Relaxed point defects in Ca3Fe2Hf2SiO12 (I41/acd)

Each is one defect in a periodic cell, named by the atoms that it adds and removes. Nearby atoms may have rearranged, and its site needn't be the most stable one. Unless it was free, the lattice is the bulk crystal's, which may come from another functional.

One interstitial O atom (Ca12Fe8Hf8O49Si4), relaxed in r2SCAN+U with the lattice free:
81
Lattice="6.3524 -6.3708 6.2106 6.3409 6.3602 6.2115 -6.3601 -6.3593 6.2302" pbc="T T T"
Hf -0.026 -0.03 0.037
Hf 3.167 -3.193 3.122
Ca 1.575 0.004 3.114
O 3.478 -1.26 3.757
O -0.358 -0.714 4.334
Ca -0.003 -3.181 4.669
O 2.43 -3.544 5.021
O -2.395 -2.877 5.005
O 3.887 2.849 4.967
O 1.91 0.351 5.57
Hf -0.016 -6.339 6.229
Ca -3.225 -4.759 6.211
Fe 3.184 -4.782 6.236
Ca 3.142 -1.586 6.218
Fe 3.182 1.595 6.196
O 5.893 4.315 6.745
O -0.499 -4.355 6.796
O 0.53 -1.954 6.775
O 4.42 0.325 6.83
O -4.447 -6.689 6.891
O 1.919 -6.023 6.898
O 3.903 -3.511 7.443
Ca 6.348 -3.179 7.759
Si -0.003 -3.137 7.775
Si 6.364 3.12 7.767
O -0.379 -7.064 8.134
O 6.024 -5.586 8.132
O 6.688 -0.742 8.091
O 4.073 -7.737 8.244
O -2.883 -5.093 8.677
O 2.835 -1.206 8.673
O 1.183 -3.653 8.794
O -1.203 -2.619 8.765
O 5.181 2.537 8.752
O 7.522 3.679 8.789
O 3.024 -7.532 9.262
Fe -1.651 -6.359 9.336
Ca 1.429 -6.017 9.294
Hf 3.197 -3.103 9.346
Fe 1.572 0.02 9.343
Ca 4.776 0.03 9.305
Fe 7.934 0.005 9.294
Hf 3.187 3.128 9.307
Fe 4.779 -6.273 9.374
O -1.245 -10.127 9.925
O 1.166 -9.214 9.88
O 7.54 -3.669 9.87
O 5.168 -2.591 9.894
O 9.19 -1.25 9.92
O 3.516 -5.012 9.968
O 2.849 1.249 9.981
O 6.712 0.722 10.546
O -0.44 -5.571 10.559
O 0.328 -0.71 10.559
Si -0.023 -9.615 10.899
Ca -0.034 -3.143 10.902
Si 6.358 -3.149 10.882
O 2.424 -2.789 11.231
O 1.897 -6.669 11.756
O 4.411 -0.31 11.813
O 10.75 0.3 11.795
O 0.486 -10.778 11.938
O -0.521 -8.374 11.862
O 5.83 -4.347 11.87
O 6.893 -1.965 11.891
Fe 3.171 -7.94 12.348
Ca 9.399 -1.603 12.288
Hf -0.015 -6.39 12.418
Hf 6.341 -6.333 12.439
Ca 3.132 -4.751 12.443
Fe 3.159 -1.565 12.466
O 4.407 -6.681 13.032
O 0.558 -4.413 12.991
O 2.437 -9.164 13.606
O 8.786 -3.527 13.625
O 3.897 -2.819 13.672
Ca 6.348 -3.163 14.021
O 6.681 -5.615 14.335
O 2.827 -5.105 14.893
Hf 3.164 -9.533 15.498
Ca 4.748 -6.338 15.551
